Relaxed structures: Pm-3m RuAl(110) on Pm-3m ErMg(110)

3 cells of RuAl(110) on 2 of ErMg(110), with [1-11] along [1-10]; the film is strained by +2.8% and +2.8% in the plane and −1.8% along its normal. The learned potential PET-MAD placed the film on the substrate, for up to three pairs of terminations. DFT then relaxed up to 6 Å on each side of the interface, with the rest of the substrate held and the rest of the film rigid, and the same atoms of each slab alone.

The interface (18 Al, 10 Er, 10 Mg and 18 Ru atoms), relaxed in r2SCAN+rVV10:
56
Lattice="0 5.3012 0 -7.497 0 0 0 0 38.4" pbc="T T F"
Mg -5.624 2.641 7.436
Mg -1.876 2.641 7.436
Er -3.749 5.29 7.59
Er -0.001 5.29 7.59
Er -3.754 2.649 10.125
Er -0.005 2.649 10.125
Mg -5.622 0 10.209
Mg -1.874 0 10.209
Er -3.749 0 12.859
Er 0 0 12.859
Mg -5.623 2.651 12.859
Mg -1.874 2.651 12.859
Mg -5.592 0.006 15.533
Er 0.001 2.648 15.525
Mg -1.901 5.292 15.537
Er -3.745 2.647 15.559
Er -7.493 0.005 18.138
Mg -5.742 2.532 18.264
Mg -1.743 2.744 18.275
Er -3.746 5.272 18.347
Ru -5.079 0.831 20.535
Ru -0.003 2.557 20.458
Ru -2.431 4.323 20.544
Al -2.488 1.636 20.741
Al -5 3.516 20.747
Al -7.495 5.199 20.917
Al -6.267 1.71 22.678
Ru -3.746 2.572 22.717
Al -1.229 3.426 22.679
Al -3.746 5.225 22.657
Ru -1.268 0.814 22.781
Ru -6.221 4.323 22.788
Ru -4.996 0.806 24.758
Al -2.51 1.69 24.811
Ru -7.493 2.572 24.779
Al -4.977 3.449 24.814
Ru -2.494 4.334 24.759
Al -7.495 5.223 24.817
Al -6.244 1.687 26.846
Al -1.246 3.454 26.846
Al -3.745 5.221 26.846
Ru -1.245 0.804 26.865
Ru -3.744 2.571 26.865
Ru -6.243 4.338 26.865
Ru -4.995 0.801 28.89
Al -2.497 1.684 28.927
Ru -7.494 2.568 28.89
Al -4.996 3.451 28.927
Ru -2.496 4.335 28.89
Al -7.495 5.218 28.927
Ru -1.246 0.8 30.94
Al -6.245 1.684 30.917
Ru -3.745 2.567 30.94
Al -1.247 3.451 30.917
Ru -6.244 4.334 30.94
Al -3.746 5.218 30.917

The strained slab of Pm-3m RuAl(110) alone (18 Al and 18 Ru atoms), relaxed in r2SCAN+rVV10:
36
Lattice="0 5.3012 0 -7.497 0 0 0 0 24" pbc="T T F"
Ru -4.985 0.8 6.849
Ru -7.484 2.567 6.849
Ru -2.486 4.334 6.849
Al -2.486 1.684 6.888
Al -4.985 3.451 6.888
Al -7.484 5.218 6.888
Ru -1.237 0.799 8.927
Al -6.235 1.683 8.886
Ru -3.736 2.567 8.927
Al -1.237 3.45 8.886
Ru -6.235 4.334 8.927
Al -3.736 5.217 8.886
Ru -4.985 0.8 10.957
Al -2.486 1.684 10.974
Ru -7.484 2.568 10.957
Al -4.985 3.451 10.974
Ru -2.486 4.335 10.957
Al -7.484 5.218 10.974
Ru -1.236 0.802 13.038
Al -6.235 1.684 13.018
Ru -3.735 2.569 13.038
Al -1.237 3.451 13.018
Ru -6.234 4.336 13.038
Al -3.736 5.218 13.018
Ru -4.986 0.798 15.062
Al -2.488 1.682 15.099
Ru -7.485 2.566 15.062
Al -4.987 3.449 15.099
Ru -2.487 4.333 15.062
Al -7.486 5.216 15.099
Ru -1.236 0.797 17.113
Al -6.236 1.681 17.089
Ru -3.736 2.564 17.113
Al -1.238 3.449 17.089
Ru -6.235 4.331 17.113
Al -3.737 5.216 17.089
